Relaxed structures from a DFT study of interstitial Re in Si (Fd-3m)

They can include metastable forms and reference structures, such as a clean host or a free molecule. Learned potentials proposed many of the starting structures, and made any amorphous part.

A periodic cell (ReSi216, charge +1), relaxed in HSE06:
217
Lattice="16.3327 0 0 0 0 16.3327 0 -16.3327 0" pbc="T T T"
Si 6.126 -15.654 0.679
Si 0.671 -15.64 0.692
Si 11.521 -15.605 0.728
Si 3.403 -12.931 0.682
Si 8.835 -12.919 0.67
Si 14.303 -12.94 0.692
Si 0.679 -10.208 0.682
Si 6.123 -10.206 0.68
Si 11.57 -10.209 0.679
Si 3.404 -7.488 0.68
Si 8.848 -7.486 0.682
Si 14.29 -7.485 0.679
Si 0.692 -4.776 0.67
Si 6.124 -4.763 0.682
Si 11.557 -4.754 0.692
Si 8.857 -2.054 0.692
Si 14.339 -2.089 0.728
Si 3.402 -2.04 0.679
Si 4.766 -14.291 2.041
Si 2.045 -11.566 2.042
Si 7.481 -11.564 2.044
Si 12.932 -11.57 2.038
Si 4.764 -8.847 2.042
Si 10.208 -8.849 2.041
Si 15.652 -8.845 2.041
Si 2.046 -6.13 2.045
Si 7.483 -6.128 2.042
Si 12.928 -6.125 2.038
Si 4.762 -3.403 2.041
Si 2.041 -0.678 2.038
Si 7.486 -0.683 2.038
Si 10.171 -14.255 2.078
Si 15.665 -14.279 2.054
Si 10.196 -3.415 2.054
Si 15.689 -3.439 2.078
Si 12.93 -0.68 2.056
Si 3.403 -15.651 3.402
Si 8.835 -15.663 3.414
Si 14.303 -15.64 3.393
Si 0.69 -12.921 3.412
Si 6.123 -12.93 3.403
Si 11.579 -12.919 3.414
Si 3.404 -10.207 3.403
Si 8.846 -10.207 3.403
Si 14.293 -10.208 3.402
Si 0.681 -7.487 3.403
Si 6.123 -7.487 3.403
Si 11.567 -7.486 3.402
Si 3.404 -4.764 3.403
Si 8.837 -4.773 3.412
Si 14.281 -4.776 3.414
Si 11.557 -2.054 3.393
Si 0.692 -2.031 3.414
Si 6.124 -2.044 3.402
Si 2.045 -14.291 4.767
Si 7.481 -14.288 4.769
Si 12.932 -14.295 4.763
Si 4.763 -11.568 4.764
Si 10.205 -11.564 4.769
Si 15.652 -11.566 4.767
Si 2.042 -8.847 4.765
Si 7.485 -8.847 4.764
Si 12.93 -8.847 4.762
Si 4.764 -6.126 4.764
Si 10.208 -6.128 4.767
Si 15.655 -6.13 4.769
Si 2.046 -3.406 4.769
Si 7.483 -3.403 4.767
Si 12.928 -3.399 4.763
Si 4.764 -0.681 4.762
Si 10.211 -0.683 4.763
Si 15.649 -0.678 4.763
Si 0.679 -15.651 6.125
Si 6.123 -15.653 6.127
Si 11.57 -15.654 6.124
Si 3.404 -12.929 6.126
Si 8.846 -12.93 6.126
Si 14.293 -12.931 6.125
Si 0.681 -10.207 6.126
Si 6.125 -10.208 6.125
Si 11.57 -10.206 6.127
Si 3.403 -7.486 6.125
Si 8.846 -7.487 6.126
Si 14.29 -7.488 6.127
Si 0.681 -4.764 6.126
Si 6.123 -4.765 6.126
Si 11.567 -4.763 6.125
Si 3.404 -2.041 6.127
Si 8.848 -2.044 6.125
Si 14.29 -2.04 6.124
Si 4.764 -14.291 7.486
Si 10.208 -14.291 7.484
Si 15.652 -14.291 7.488
Si 2.042 -11.568 7.486
Si 7.485 -11.568 7.486
Si 12.93 -11.571 7.486
Si 4.764 -8.847 7.486
Si 10.207 -8.847 7.486
Si 15.653 -8.847 7.486
Si 2.042 -6.126 7.486
Si 7.485 -6.126 7.486
Si 12.93 -6.124 7.486
Si 4.764 -3.404 7.486
Si 10.208 -3.403 7.488
Si 15.652 -3.403 7.484
Si 2.04 -0.681 7.486
Si 7.487 -0.681 7.486
Si 12.93 -0.681 7.486
Si 3.404 -15.653 8.845
Si 8.848 -15.651 8.847
Si 14.29 -15.654 8.848
Si 0.681 -12.93 8.845
Si 6.123 -12.929 8.846
Si 11.567 -12.931 8.847
Si 3.403 -10.208 8.847
Si 8.846 -10.207 8.846
Si 14.29 -10.206 8.845
Si 0.681 -7.487 8.846
Si 6.125 -7.486 8.847
Si 11.57 -7.488 8.845
Si 3.404 -4.765 8.846
Si 8.846 -4.764 8.845
Si 14.293 -4.763 8.847
Si 0.679 -2.043 8.847
Si 6.123 -2.041 8.845
Si 11.57 -2.04 8.848
Si 2.046 -14.288 10.203
Si 7.483 -14.291 10.205
Si 12.928 -14.295 10.208
Si 4.764 -11.568 10.207
Si 10.208 -11.566 10.205
Si 15.655 -11.564 10.203
Si 2.042 -8.847 10.207
Si 7.485 -8.847 10.207
Si 12.93 -8.847 10.209
Si 4.763 -6.126 10.207
Si 10.205 -6.13 10.203
Si 15.652 -6.128 10.205
Si 2.045 -3.403 10.205
Si 7.481 -3.406 10.203
Si 12.932 -3.399 10.208
Si 4.764 -0.681 10.209
Si 10.212 -0.678 10.208
Si 15.649 -0.683 10.208
Si 0.692 -15.663 11.557
Si 6.124 -15.651 11.57
Si 11.557 -15.64 11.579
Si 3.404 -12.93 11.569
Si 8.837 -12.921 11.559
Si 14.281 -12.918 11.557
Si 0.681 -10.207 11.569
Si 6.123 -10.207 11.568
Si 11.567 -10.208 11.57
Si 3.404 -7.487 11.568
Si 8.846 -7.487 11.569
Si 14.293 -7.486 11.57
Si 0.69 -4.773 11.559
Si 6.123 -4.764 11.569
Si 11.579 -4.775 11.557
Si 14.303 -2.054 11.579
Si 3.403 -2.043 11.57
Si 8.835 -2.031 11.557
Si 4.762 -14.291 12.93
Si 10.195 -14.279 12.918
Si 15.689 -14.255 12.894
Si 2.047 -11.564 12.927
Si 7.483 -11.566 12.93
Si 12.928 -11.57 12.934
Si 4.764 -8.847 12.929
Si 10.208 -8.845 12.93
Si 15.652 -8.849 12.93
Si 2.045 -6.128 12.93
Si 7.481 -6.13 12.927
Si 12.932 -6.124 12.934
Si 4.766 -3.403 12.93
Si 10.171 -3.439 12.894
Si 15.665 -3.415 12.918
Si 2.041 -0.683 12.934
Si 7.486 -0.678 12.934
Si 12.93 -0.681 12.916
Si 14.339 -15.605 14.244
Si 11.521 -2.089 14.244
Si 3.402 -15.654 14.293
Si 8.857 -15.64 14.279
Si 0.692 -12.918 14.302
Si 6.125 -12.931 14.289
Si 11.557 -12.94 14.279
Si 3.404 -10.206 14.292
Si 8.848 -10.208 14.289
Si 14.29 -10.209 14.292
Si 0.679 -7.486 14.289
Si 6.123 -7.488 14.292
Si 11.57 -7.485 14.293
Si 3.403 -4.763 14.289
Si 8.835 -4.776 14.302
Si 14.303 -4.754 14.279
Si 0.671 -2.054 14.279
Si 6.126 -2.04 14.292
Si 7.486 -14.295 15.65
Si 10.212 -11.57 15.65
Si 15.649 -6.124 15.65
Si 2.041 -3.399 15.65
Si 2.041 -14.295 15.655
Si 12.93 -14.277 15.652
Si 4.764 -11.571 15.652
Si 15.649 -11.57 15.655
Si 2.04 -8.847 15.652
Si 7.487 -8.847 15.652
Si 12.93 -8.847 15.652
Si 4.764 -6.124 15.652
Si 10.212 -6.124 15.655
Si 7.486 -3.399 15.655
Si 12.93 -3.417 15.652
Si 4.764 -0.681 15.652
Si 10.194 -0.681 15.652
Re 12.93 -0.681 15.652
Si 15.666 -0.681 15.652

A periodic cell (ReSi216, charge -1, net moment 2 μB), relaxed in HSE06:
217
Lattice="16.3327 0 0 0 0 16.3327 0 -16.3327 0" pbc="T T T"
Si 0.676 -15.677 0.676
Si 6.122 -15.657 0.679
Si 11.559 -15.643 0.677
Si 3.398 -12.933 0.679
Si 8.844 -12.928 0.68
Si 14.292 -12.934 0.68
Si 0.679 -10.204 0.68
Si 6.127 -10.21 0.68
Si 11.573 -10.206 0.679
Si 3.411 -7.495 0.677
Si 8.849 -7.482 0.679
Si 14.295 -7.461 0.676
Si 0.737 -4.821 0.738
Si 6.12 -4.763 0.68
Si 11.593 -4.759 0.676
Si 3.378 -2.046 0.676
Si 8.851 -2.043 0.68
Si 14.233 -1.984 0.738
Si 4.763 -14.292 2.04
Si 10.202 -14.286 2.042
Si 15.655 -14.299 2.035
Si 2.04 -11.568 2.04
Si 7.486 -11.569 2.041
Si 12.932 -11.57 2.04
Si 4.769 -8.852 2.042
Si 10.209 -8.846 2.04
Si 15.648 -8.839 2.035
Si 7.484 -6.123 2.04
Si 12.929 -6.126 2.043
Si 4.755 -3.399 2.035
Si 10.216 -3.406 2.036
Si 15.651 -3.402 2.024
Si 2.043 -0.679 2.043
Si 7.487 -0.682 2.04
Si 2.071 -6.154 2.071
Si 12.9 -0.651 2.071
Si 3.402 -15.653 3.403
Si 8.846 -15.653 3.403
Si 14.294 -15.643 3.412
Si 0.678 -12.933 3.399
Si 6.124 -12.931 3.401
Si 11.569 -12.929 3.403
Si 3.402 -10.209 3.403
Si 8.847 -10.207 3.402
Si 14.293 -10.206 3.399
Si 0.677 -7.495 3.412
Si 6.126 -7.486 3.403
Si 11.569 -7.486 3.403
Si 3.412 -4.76 3.412
Si 8.849 -4.762 3.399
Si 14.295 -4.759 3.378
Si 0.676 -2.046 3.378
Si 6.122 -2.044 3.399
Si 11.56 -2.045 3.412
Si 2.04 -14.292 4.763
Si 7.485 -14.292 4.763
Si 12.93 -14.286 4.769
Si 4.763 -11.57 4.763
Si 10.208 -11.568 4.763
Si 15.652 -11.569 4.762
Si 2.041 -8.852 4.769
Si 7.486 -8.846 4.763
Si 12.932 -8.846 4.763
Si 4.769 -6.125 4.769
Si 10.209 -6.123 4.763
Si 15.648 -6.119 4.756
Si 2.035 -3.399 4.756
Si 7.485 -3.403 4.761
Si 12.936 -3.406 4.756
Si 4.763 -0.683 4.763
Si 10.202 -0.681 4.769
Si 15.655 -0.687 4.756
Si 0.678 -15.657 6.123
Si 6.124 -15.654 6.124
Si 11.569 -15.653 6.126
Si 3.401 -12.931 6.124
Si 8.847 -12.931 6.125
Si 14.292 -12.928 6.127
Si 0.68 -10.21 6.127
Si 6.124 -10.208 6.125
Si 11.57 -10.207 6.124
Si 3.402 -7.486 6.126
Si 8.847 -7.485 6.124
Si 14.293 -7.482 6.123
Si 0.679 -4.763 6.121
Si 6.126 -4.763 6.127
Si 11.573 -4.762 6.123
Si 3.398 -2.044 6.123
Si 8.844 -2.043 6.127
Si 14.292 -2.043 6.121
Si 4.763 -14.292 7.485
Si 10.208 -14.292 7.487
Si 15.652 -14.294 7.486
Si 2.041 -11.569 7.486
Si 7.486 -11.569 7.486
Si 12.931 -11.569 7.486
Si 4.763 -8.846 7.487
Si 10.208 -8.846 7.485
Si 15.652 -8.845 7.486
Si 2.04 -6.123 7.485
Si 7.486 -6.124 7.486
Si 12.932 -6.123 7.487
Si 4.761 -3.403 7.486
Si 10.21 -3.403 7.486
Si 15.652 -3.403 7.486
Si 2.04 -0.682 7.487
Si 7.486 -0.681 7.486
Si 12.932 -0.682 7.485
Si 3.402 -15.653 8.846
Si 8.847 -15.654 8.848
Si 14.293 -15.657 8.85
Si 0.68 -12.928 8.845
Si 6.124 -12.931 8.848
Si 11.57 -12.931 8.848
Si 3.401 -10.207 8.848
Si 8.847 -10.208 8.848
Si 14.292 -10.21 8.845
Si 0.678 -7.482 8.85
Si 6.124 -7.484 8.848
Si 11.569 -7.486 8.846
Si 3.398 -4.762 8.85
Si 8.845 -4.763 8.845
Si 6.127 -2.043 8.845
Si 11.573 -2.044 8.85
Si 14.292 -4.763 8.851
Si 0.679 -2.043 8.851
Si 2.042 -14.286 10.203
Si 7.486 -14.292 10.209
Si 12.932 -14.292 10.209
Si 4.763 -11.568 10.209
Si 10.208 -11.57 10.209
Si 15.652 -11.569 10.211
Si 12.93 -8.852 10.203
Si 2.04 -8.846 10.209
Si 7.485 -8.846 10.209
Si 4.763 -6.123 10.209
Si 10.203 -6.125 10.203
Si 15.655 -6.118 10.217
Si 2.035 -3.406 10.217
Si 7.486 -3.403 10.211
Si 12.936 -3.399 10.217
Si 4.769 -0.681 10.203
Si 10.209 -0.683 10.209
Si 15.649 -0.687 10.217
Si 6.126 -15.653 11.569
Si 11.569 -15.653 11.57
Si 0.677 -15.643 11.56
Si 3.402 -12.929 11.57
Si 8.847 -12.931 11.571
Si 14.293 -12.933 11.574
Si 0.678 -10.206 11.573
Si 6.124 -10.207 11.571
Si 11.569 -10.209 11.57
Si 3.402 -7.486 11.57
Si 8.846 -7.486 11.57
Si 14.295 -7.495 11.56
Si 0.676 -4.759 11.594
Si 6.122 -4.762 11.574
Si 11.56 -4.76 11.56
Si 3.412 -2.045 11.56
Si 8.849 -2.044 11.574
Si 14.295 -2.046 11.594
Si 4.769 -14.286 12.93
Si 10.209 -14.292 12.932
Si 15.649 -14.3 12.937
Si 2.04 -11.57 12.932
Si 7.486 -11.569 12.931
Si 12.932 -11.568 12.932
Si 10.203 -8.852 12.93
Si 4.763 -8.846 12.932
Si 15.655 -8.839 12.937
Si 12.901 -6.154 12.901
Si 2.043 -6.126 12.929
Si 7.487 -6.123 12.932
Si 4.755 -3.406 12.937
Si 10.216 -3.399 12.937
Si 15.652 -3.403 12.949
Si 2.071 -0.651 12.901
Si 7.484 -0.683 12.932
Si 12.929 -0.679 12.929
Si 14.234 -4.821 14.235
Si 0.738 -1.984 14.234
Si 8.849 -15.657 14.293
Si 14.295 -15.677 14.296
Si 3.412 -15.643 14.295
Si 0.679 -12.934 14.292
Si 6.127 -12.928 14.292
Si 11.573 -12.933 14.293
Si 3.398 -10.206 14.293
Si 8.845 -10.21 14.292
Si 14.292 -10.204 14.293
Si 0.676 -7.461 14.296
Si 6.122 -7.482 14.293
Si 11.56 -7.495 14.295
Si 3.378 -4.759 14.296
Si 8.851 -4.763 14.293
Si 6.121 -2.043 14.293
Si 11.593 -2.046 14.296
Si 12.936 -14.3 15.649
Si 2.035 -8.839 15.649
Si 4.755 -6.118 15.649
Si 10.216 -0.687 15.649
Si 2.035 -14.3 15.656
Si 7.486 -14.294 15.652
Si 4.761 -11.569 15.652
Si 10.21 -11.569 15.652
Si 15.652 -11.569 15.652
Si 7.486 -8.845 15.652
Si 12.936 -8.839 15.656
Si 10.216 -6.118 15.656
Si 15.652 -6.107 15.652
Si 2.023 -3.402 15.652
Si 7.486 -3.403 15.652
Si 12.948 -3.402 15.653
Re 15.652 -3.403 15.653
Si 4.755 -0.687 15.656
Si 15.652 -0.699 15.653

A periodic cell (ReSi216, charge +1), relaxed in HSE06:
217
Lattice="16.3327 0 0 0 0 16.3327 0 -16.3327 0" pbc="T T T"
Si 0.693 -15.662 0.692
Si 6.125 -15.653 0.682
Si 11.557 -15.64 0.67
Si 3.402 -12.93 0.682
Si 8.845 -12.928 0.679
Si 14.293 -12.931 0.679
Si 0.679 -10.207 0.679
Si 6.127 -10.21 0.679
Si 11.57 -10.208 0.682
Si 3.414 -7.498 0.67
Si 8.847 -7.485 0.682
Si 14.279 -7.476 0.692
Si 0.728 -4.811 0.728
Si 6.124 -4.762 0.679
Si 11.579 -4.776 0.692
Si 3.393 -2.03 0.692
Si 8.848 -2.043 0.679
Si 14.243 -1.994 0.728
Si 4.767 -14.288 2.041
Si 10.203 -14.286 2.044
Si 15.655 -14.292 2.037
Si 2.042 -11.567 2.041
Si 7.486 -11.569 2.042
Si 12.93 -11.571 2.041
Si 4.769 -8.852 2.044
Si 10.205 -8.85 2.041
Si 15.65 -8.847 2.038
Si 7.484 -6.125 2.041
Si 4.763 -3.4 2.037
Si 10.209 -3.405 2.037
Si 7.488 -0.681 2.041
Si 2.078 -6.161 2.078
Si 12.918 -6.137 2.054
Si 15.652 -3.403 2.055
Si 2.054 -0.668 2.054
Si 12.894 -0.644 2.078
Si 8.846 -15.652 3.403
Si 3.412 -15.643 3.412
Si 14.302 -15.64 3.414
Si 0.682 -12.93 3.401
Si 6.126 -12.929 3.403
Si 11.569 -12.929 3.403
Si 3.403 -10.21 3.403
Si 8.846 -10.209 3.403
Si 14.289 -10.208 3.401
Si 0.67 -7.498 3.414
Si 6.126 -7.486 3.403
Si 11.56 -7.496 3.412
Si 3.414 -4.753 3.414
Si 8.847 -4.766 3.401
Si 14.279 -4.776 3.392
Si 11.558 -2.052 3.414
Si 0.693 -2.03 3.392
Si 6.125 -2.04 3.401
Si 2.042 -14.288 4.766
Si 7.486 -14.291 4.764
Si 12.927 -14.286 4.768
Si 4.765 -11.569 4.764
Si 10.207 -11.569 4.764
Si 15.652 -11.569 4.762
Si 2.045 -8.852 4.768
Si 12.93 -8.85 4.766
Si 7.486 -8.848 4.764
Si 4.769 -6.128 4.768
Si 10.205 -6.125 4.766
Si 15.65 -6.121 4.763
Si 2.038 -3.4 4.763
Si 7.486 -3.403 4.762
Si 12.934 -3.405 4.763
Si 4.767 -0.681 4.766
Si 10.203 -0.678 4.768
Si 15.655 -0.684 4.763
Si 0.682 -15.653 6.124
Si 6.126 -15.652 6.125
Si 11.569 -15.652 6.126
Si 3.404 -12.929 6.126
Si 8.847 -12.93 6.124
Si 14.292 -12.928 6.126
Si 0.68 -10.21 6.126
Si 6.125 -10.208 6.124
Si 11.568 -10.209 6.126
Si 3.403 -7.486 6.126
Si 8.846 -7.487 6.126
Si 14.289 -7.485 6.125
Si 0.679 -4.763 6.123
Si 6.127 -4.763 6.126
Si 11.57 -4.766 6.124
Si 3.402 -2.04 6.125
Si 8.845 -2.042 6.126
Si 14.293 -2.043 6.123
Si 4.765 -14.291 7.485
Si 10.207 -14.29 7.486
Si 15.652 -14.293 7.485
Si 2.042 -11.569 7.485
Si 7.486 -11.569 7.485
Si 12.929 -11.569 7.485
Si 4.765 -8.848 7.485
Si 10.207 -8.848 7.485
Si 15.652 -8.846 7.485
Si 2.041 -6.125 7.483
Si 7.486 -6.126 7.485
Si 12.93 -6.125 7.487
Si 4.762 -3.403 7.485
Si 10.209 -3.403 7.485
Si 15.652 -3.403 7.485
Si 2.041 -0.681 7.487
Si 7.486 -0.68 7.485
Si 12.93 -0.681 7.483
Si 3.403 -15.652 8.845
Si 8.846 -15.652 8.845
Si 14.289 -15.653 8.846
Si 0.68 -12.928 8.844
Si 6.125 -12.93 8.846
Si 11.568 -12.929 8.845
Si 3.404 -10.209 8.845
Si 8.847 -10.208 8.846
Si 14.292 -10.21 8.845
Si 0.682 -7.485 8.846
Si 6.126 -7.487 8.845
Si 11.569 -7.486 8.845
Si 3.402 -4.766 8.846
Si 8.845 -4.763 8.844
Si 14.293 -4.762 8.847
Si 0.679 -2.043 8.847
Si 6.127 -2.042 8.845
Si 11.57 -2.04 8.846
Si 2.044 -14.286 10.202
Si 7.486 -14.29 10.207
Si 12.93 -14.288 10.205
Si 4.765 -11.569 10.207
Si 10.207 -11.569 10.207
Si 15.652 -11.569 10.209
Si 2.042 -8.85 10.204
Si 12.927 -8.852 10.203
Si 7.486 -8.848 10.207
Si 4.767 -6.125 10.204
Si 10.203 -6.128 10.202
Si 15.655 -6.121 10.208
Si 2.038 -3.405 10.208
Si 7.486 -3.403 10.209
Si 12.934 -3.4 10.208
Si 4.769 -0.678 10.203
Si 10.205 -0.681 10.204
Si 15.65 -0.684 10.208
Si 6.126 -15.652 11.568
Si 0.67 -15.641 11.557
Si 11.56 -15.643 11.559
Si 3.403 -12.929 11.568
Si 8.846 -12.929 11.568
Si 14.289 -12.93 11.57
Si 0.682 -10.208 11.57
Si 6.126 -10.209 11.568
Si 11.569 -10.209 11.568
Si 3.412 -7.496 11.559
Si 8.845 -7.486 11.568
Si 14.302 -7.497 11.557
Si 0.693 -4.776 11.578
Si 6.125 -4.766 11.57
Si 11.557 -4.753 11.556
Si 3.414 -2.052 11.557
Si 8.847 -2.04 11.569
Si 14.279 -2.03 11.578
Si 4.769 -14.286 12.927
Si 10.205 -14.288 12.93
Si 15.65 -14.292 12.933
Si 2.041 -11.571 12.93
Si 7.486 -11.569 12.929
Si 12.93 -11.567 12.93
Si 4.767 -8.85 12.93
Si 10.203 -8.852 12.927
Si 15.655 -8.846 12.933
Si 12.893 -6.161 12.893
Si 2.054 -6.137 12.917
Si 7.488 -6.125 12.93
Si 4.763 -3.405 12.933
Si 10.208 -3.4 12.933
Si 15.653 -3.403 12.915
Si 7.484 -0.681 12.93
Si 12.918 -0.668 12.917
Si 2.078 -0.644 12.893
Si 14.244 -4.812 14.243
Si 0.728 -1.994 14.243
Si 8.847 -15.653 14.289
Si 14.279 -15.662 14.279
Si 3.415 -15.64 14.301
Si 0.679 -12.931 14.292
Si 6.127 -12.928 14.291
Si 11.57 -12.93 14.289
Si 3.402 -10.208 14.289
Si 8.845 -10.21 14.291
Si 14.293 -10.207 14.292
Si 0.693 -7.476 14.279
Si 6.125 -7.485 14.289
Si 11.558 -7.497 14.301
Si 3.393 -4.776 14.279
Si 8.848 -4.762 14.292
Si 6.124 -2.043 14.292
Si 11.579 -2.03 14.279
Si 12.934 -14.292 15.649
Si 2.038 -8.847 15.649
Si 4.763 -6.121 15.649
Si 10.209 -0.684 15.649
Si 2.038 -14.292 15.654
Si 7.486 -14.293 15.652
Si 4.763 -11.569 15.652
Si 10.209 -11.569 15.652
Si 15.652 -11.569 15.652
Si 7.486 -8.846 15.652
Si 12.934 -8.847 15.654
Si 10.208 -6.121 15.654
Si 15.652 -6.139 15.651
Si 2.056 -3.403 15.651
Si 7.486 -3.403 15.652
Si 12.916 -3.403 15.652
Re 15.652 -3.403 15.652
Si 4.763 -0.684 15.654
Si 15.652 -0.667 15.652

A periodic cell (ReSi216, net moment 1 μB), relaxed in HSE06:
217
Lattice="16.3327 0 0 0 0 16.3327 0 -16.3327 0" pbc="T T T"
Si 0.683 -15.667 0.678
Si 6.125 -15.654 0.68
Si 11.559 -15.642 0.672
Si 3.401 -12.93 0.68
Si 8.846 -12.929 0.679
Si 14.292 -12.932 0.679
Si 0.68 -10.206 0.679
Si 6.126 -10.209 0.679
Si 11.571 -10.208 0.68
Si 3.412 -7.495 0.672
Si 8.847 -7.484 0.68
Si 14.289 -7.471 0.678
Si 0.731 -4.814 0.734
Si 6.123 -4.762 0.679
Si 11.585 -4.768 0.679
Si 3.387 -2.037 0.679
Si 8.849 -2.043 0.679
Si 14.24 -1.991 0.734
Si 4.766 -14.289 2.04
Si 10.204 -14.288 2.043
Si 15.655 -14.297 2.035
Si 2.041 -11.568 2.041
Si 7.486 -11.569 2.041
Si 12.931 -11.57 2.041
Si 4.767 -8.85 2.043
Si 10.206 -8.849 2.04
Si 15.649 -8.842 2.035
Si 7.484 -6.124 2.041
Si 12.921 -6.136 2.041
Si 4.758 -3.399 2.034
Si 10.214 -3.406 2.035
Si 15.652 -3.403 2.046
Si 2.051 -0.67 2.041
Si 7.487 -0.682 2.041
Si 2.074 -6.157 2.075
Si 12.898 -0.649 2.075
Si 8.846 -15.653 3.403
Si 3.407 -15.647 3.406
Si 14.298 -15.642 3.412
Si 0.68 -12.932 3.399
Si 6.125 -12.93 3.402
Si 11.57 -12.93 3.403
Si 3.402 -10.208 3.403
Si 8.846 -10.209 3.402
Si 14.292 -10.206 3.399
Si 0.674 -7.497 3.412
Si 6.126 -7.485 3.403
Si 11.564 -7.491 3.406
Si 3.414 -4.757 3.412
Si 8.849 -4.763 3.399
Si 14.283 -4.773 3.382
Si 0.689 -2.032 3.382
Si 6.123 -2.042 3.399
Si 11.558 -2.048 3.412
Si 2.041 -14.29 4.764
Si 7.486 -14.291 4.763
Si 12.929 -14.287 4.77
Si 4.764 -11.569 4.763
Si 10.208 -11.569 4.763
Si 15.652 -11.569 4.761
Si 2.043 -8.851 4.77
Si 7.486 -8.847 4.763
Si 12.931 -8.848 4.764
Si 4.769 -6.126 4.77
Si 10.207 -6.124 4.764
Si 15.649 -6.12 4.758
Si 2.037 -3.399 4.757
Si 7.486 -3.403 4.761
Si 12.935 -3.407 4.757
Si 4.764 -0.681 4.764
Si 10.203 -0.68 4.77
Si 15.656 -0.685 4.758
Si 0.681 -15.655 6.123
Si 6.125 -15.653 6.124
Si 11.569 -15.652 6.127
Si 3.402 -12.93 6.124
Si 8.847 -12.93 6.124
Si 14.292 -12.928 6.126
Si 0.68 -10.21 6.126
Si 6.125 -10.208 6.124
Si 11.569 -10.208 6.124
Si 3.403 -7.486 6.127
Si 8.847 -7.485 6.124
Si 14.291 -7.483 6.123
Si 0.679 -4.762 6.12
Si 6.127 -4.763 6.127
Si 11.572 -4.764 6.123
Si 3.4 -2.042 6.123
Si 8.844 -2.042 6.127
Si 14.293 -2.044 6.12
Si 4.764 -14.291 7.484
Si 10.208 -14.291 7.486
Si 15.652 -14.293 7.485
Si 2.042 -11.569 7.485
Si 7.486 -11.569 7.485
Si 12.93 -11.569 7.485
Si 4.764 -8.847 7.486
Si 10.208 -8.847 7.484
Si 15.652 -8.845 7.485
Si 2.04 -6.123 7.483
Si 7.486 -6.125 7.485
Si 12.932 -6.123 7.488
Si 4.762 -3.403 7.485
Si 10.21 -3.403 7.485
Si 15.652 -3.403 7.485
Si 2.04 -0.682 7.488
Si 7.486 -0.681 7.485
Si 12.932 -0.682 7.483
Si 3.403 -15.652 8.844
Si 8.847 -15.653 8.846
Si 14.291 -15.655 8.847
Si 0.68 -12.928 8.844
Si 6.125 -12.93 8.846
Si 11.57 -12.93 8.846
Si 3.402 -10.208 8.846
Si 8.847 -10.208 8.846
Si 14.292 -10.21 8.844
Si 0.681 -7.483 8.847
Si 6.125 -7.485 8.846
Si 11.569 -7.486 8.844
Si 3.4 -4.764 8.848
Si 8.844 -4.763 8.844
Si 6.127 -2.042 8.844
Si 11.572 -2.042 8.847
Si 14.293 -4.762 8.85
Si 0.679 -2.044 8.85
Si 2.043 -14.287 10.201
Si 7.486 -14.291 10.207
Si 12.931 -14.29 10.207
Si 4.764 -11.569 10.207
Si 10.208 -11.569 10.207
Si 15.652 -11.569 10.21
Si 12.929 -8.851 10.201
Si 2.041 -8.848 10.207
Si 7.486 -8.847 10.207
Si 4.764 -6.124 10.207
Si 10.203 -6.126 10.201
Si 15.656 -6.12 10.212
Si 2.037 -3.407 10.213
Si 7.486 -3.403 10.21
Si 12.935 -3.399 10.213
Si 4.769 -0.68 10.2
Si 10.207 -0.681 10.207
Si 15.649 -0.685 10.213
Si 6.126 -15.653 11.567
Si 0.674 -15.642 11.559
Si 11.564 -15.647 11.565
Si 3.402 -12.93 11.568
Si 8.846 -12.93 11.568
Si 14.292 -12.932 11.572
Si 0.68 -10.206 11.571
Si 6.125 -10.209 11.568
Si 11.57 -10.208 11.568
Si 3.407 -7.491 11.565
Si 8.846 -7.485 11.568
Si 14.298 -7.497 11.558
Si 0.689 -4.773 11.589
Si 6.123 -4.763 11.572
Si 11.558 -4.757 11.558
Si 3.414 -2.048 11.558
Si 8.849 -2.042 11.572
Si 14.282 -2.032 11.589
Si 4.767 -14.288 12.927
Si 10.206 -14.289 12.93
Si 15.649 -14.297 12.936
Si 2.041 -11.57 12.93
Si 7.486 -11.569 12.929
Si 12.931 -11.568 12.93
Si 10.205 -8.85 12.927
Si 4.766 -8.849 12.93
Si 15.656 -8.842 12.936
Si 12.898 -6.156 12.895
Si 2.051 -6.136 12.93
Si 7.487 -6.124 12.93
Si 4.758 -3.406 12.936
Si 10.214 -3.399 12.936
Si 15.652 -3.403 12.924
Si 7.485 -0.682 12.93
Si 12.921 -0.67 12.93
Si 2.074 -0.649 12.896
Si 14.24 -4.814 14.237
Si 0.731 -1.991 14.237
Si 8.847 -15.654 14.291
Si 14.289 -15.667 14.293
Si 3.412 -15.642 14.299
Si 0.68 -12.932 14.291
Si 6.126 -12.929 14.291
Si 11.571 -12.93 14.291
Si 3.401 -10.208 14.291
Si 8.846 -10.209 14.291
Si 14.292 -10.206 14.291
Si 0.683 -7.471 14.293
Si 6.125 -7.484 14.291
Si 11.56 -7.495 14.299
Si 3.387 -4.768 14.292
Si 8.849 -4.762 14.291
Si 6.123 -2.043 14.291
Si 11.585 -2.037 14.292
Si 12.934 -14.293 15.649
Si 2.038 -8.846 15.649
Si 4.762 -6.121 15.649
Si 10.209 -0.684 15.649
Si 2.038 -14.293 15.654
Si 7.486 -14.292 15.652
Si 4.763 -11.569 15.652
Si 10.209 -11.569 15.652
Si 15.652 -11.569 15.652
Si 7.486 -8.846 15.652
Si 12.934 -8.846 15.654
Si 10.209 -6.121 15.654
Si 15.652 -6.119 15.652
Si 2.038 -3.403 15.651
Si 7.486 -3.403 15.652
Si 12.934 -3.403 15.652
Re 15.652 -3.403 15.651
Si 4.763 -0.684 15.654
Si 15.652 -0.686 15.652
